Relaxed crystal structures

WRe2Se4 (P-1), relaxed in r2SCAN+rVV10:
{"group": "P-1", "cell": {"a": 6.656, "b": 6.683, "c": 6.683, "alpha": 93.44, "beta": 93.24, "gamma": 94.42}, "sites": [["W", "2i", 0.2363, 0.4125, 0.5456], ["Re", "2i", 0.5441, 0.2375, 0.4108], ["Re", "2i", 0.4147, 0.5501, 0.2378], ["Se", "2i", 0.3698, 0.1204, 0.73], ["Se", "2i", 0.7301, 0.3733, 0.1216], ["Se", "2i", 0.13, 0.737, 0.3714], ["Se", "2i", 0.2124, 0.2134, 0.2075]]}

ReTeSe (P-1), relaxed in r2SCAN+rVV10:
{"group": "P-1", "cell": {"a": 6.824, "b": 7.075, "c": 7.053, "alpha": 92.23, "beta": 103.63, "gamma": 119.37}, "sites": [["Re", "2i", 0.1909, 0.1987, 0.0037], ["Re", "2i", 0.2487, 0.8247, 0.9885], ["Te", "2i", 0.004, 0.3919, 0.772], ["Se", "2i", 0.0109, 0.1136, 0.2783], ["Se", "2i", 0.4961, 0.8478, 0.7575], ["Te", "2i", 0.4824, 0.6346, 0.2045]]}

Re3TeSe4 (P-1), relaxed in r2SCAN+rVV10:
{"group": "P-1", "cell": {"a": 6.608, "b": 6.618, "c": 9.675, "alpha": 75.21, "beta": 68.94, "gamma": 87.3}, "sites": [["Re", "2i", 0.8342, 0.8563, 0.2013], ["Re", "2i", 0.2252, 0.0344, 0.0639], ["Re", "2i", 0.8929, 0.2511, 0.0379], ["Se", "2i", 0.9517, 0.1404, 0.291], ["Se", "2i", 0.1615, 0.6582, 0.215], ["Se", "2i", 0.5174, 0.0808, 0.1794], ["Se", "2i", 0.7067, 0.5932, 0.1003], ["Te", "2i", 0.6025, 0.677, 0.5012]]}

Re6Te3Se8 (P1), relaxed in r2SCAN+rVV10:
{"group": "P1", "cell": {"a": 6.6, "b": 6.607, "c": 10.187, "alpha": 74.42, "beta": 80.81, "gamma": 86.05}, "sites": [["Re", "1a", 0.9031, 0.8571, 0.1806], ["Re", "1a", 0.1081, 0.1419, 0.8178], ["Re", "1a", 0.2528, 0.0307, 0.0564], ["Re", "1a", 0.7604, 0.9675, 0.9416], ["Re", "1a", 0.9106, 0.2525, 0.0318], ["Re", "1a", 0.1033, 0.7461, 0.967], ["Se", "1a", 0.0497, 0.1388, 0.2588], ["Se", "1a", 0.9644, 0.8576, 0.7406], ["Se", "1a", 0.2387, 0.6529, 0.1942], ["Se", "1a", 0.7741, 0.3459, 0.8055], ["Se", "1a", 0.5789, 0.0855, 0.1603], ["Se", "1a", 0.4328, 0.9179, 0.834], ["Se", "1a", 0.7461, 0.5949, 0.0916], ["Se", "1a", 0.2671, 0.4041, 0.9089], ["Te", "1a", 0.7561, 0.6854, 0.4529], ["Te", "1a", 0.2109, 0.369, 0.5493], ["Te", "1a", 0.6235, 0.2872, 0.4771]]}

Re4Te3Se5 (P1), relaxed in r2SCAN+rVV10:
{"group": "P1", "cell": {"a": 6.774, "b": 6.999, "c": 7.007, "alpha": 92.23, "beta": 103.53, "gamma": 119.26}, "sites": [["Re", "1a", 0.192, 0.2, 0.004], ["Re", "1a", 0.8112, 0.8002, 0.998], ["Re", "1a", 0.2478, 0.8234, 0.9917], ["Re", "1a", 0.7562, 0.1822, 0.0112], ["Te", "1a", 0.0062, 0.3929, 0.7656], ["Se", "1a", 0.9905, 0.6084, 0.2025], ["Se", "1a", 0.0131, 0.1166, 0.2815], ["Se", "1a", 0.9902, 0.8855, 0.7198], ["Se", "1a", 0.4993, 0.8519, 0.76], ["Se", "1a", 0.5082, 0.1573, 0.2451], ["Te", "1a", 0.4839, 0.6359, 0.2091], ["Te", "1a", 0.5164, 0.366, 0.7908]]}

Ge3Re4Se6 (Imm2), relaxed in r2SCAN+rVV10:
{"group": "Imm2", "cell": {"a": 7.1, "b": 7.143, "c": 10.007}, "sites": [["Re", "4c", 0.2013, 0, 0.101], ["Re", "4d", 0, 0.1972, 0.9013], ["Se", "4c", 0.2747, 0, 0.8632], ["Se", "4d", 0, 0.2702, 0.1383], ["Ge", "4c", 0.295, 0, 0.362], ["Se", "4d", 0, 0.2758, 0.6421], ["Ge", "2a", 0, 0, 0.486]]}

AgRe3Se5 (P-1), relaxed in r2SCAN+rVV10:
{"group": "P-1", "cell": {"a": 6.583, "b": 6.66, "c": 9.648, "alpha": 81.75, "beta": 76.03, "gamma": 84.17}, "sites": [["Re", "2i", 0.8785, 0.8979, 0.1906], ["Re", "2i", 0.2396, 0.0434, 0.0578], ["Re", "2i", 0.8933, 0.258, 0.0336], ["Se", "2i", 0.0044, 0.1967, 0.2689], ["Se", "2i", 0.2199, 0.6969, 0.2012], ["Se", "2i", 0.5469, 0.1212, 0.1719], ["Se", "2i", 0.7365, 0.618, 0.0972], ["Se", "2i", 0.7254, 0.7863, 0.4584], ["Ag", "1h", 0.5, 0.5, 0.5], ["Ag", "1g", 0, 0.5, 0.5]]}

Re2TeSe3 (P-1), relaxed in r2SCAN+rVV10:
{"group": "P-1", "cell": {"a": 6.7, "b": 6.936, "c": 7.026, "alpha": 93.22, "beta": 103.16, "gamma": 119.9}, "sites": [["Re", "2i", 0.1981, 0.2066, 0.0029], ["Re", "2i", 0.2517, 0.8234, 0.9883], ["Te", "2i", -0.0047, 0.3839, 0.7629], ["Se", "2i", 0.0132, 0.1201, 0.278], ["Se", "2i", 0.4913, 0.8386, 0.7494], ["Se", "2i", 0.4748, 0.6378, 0.1794]]}
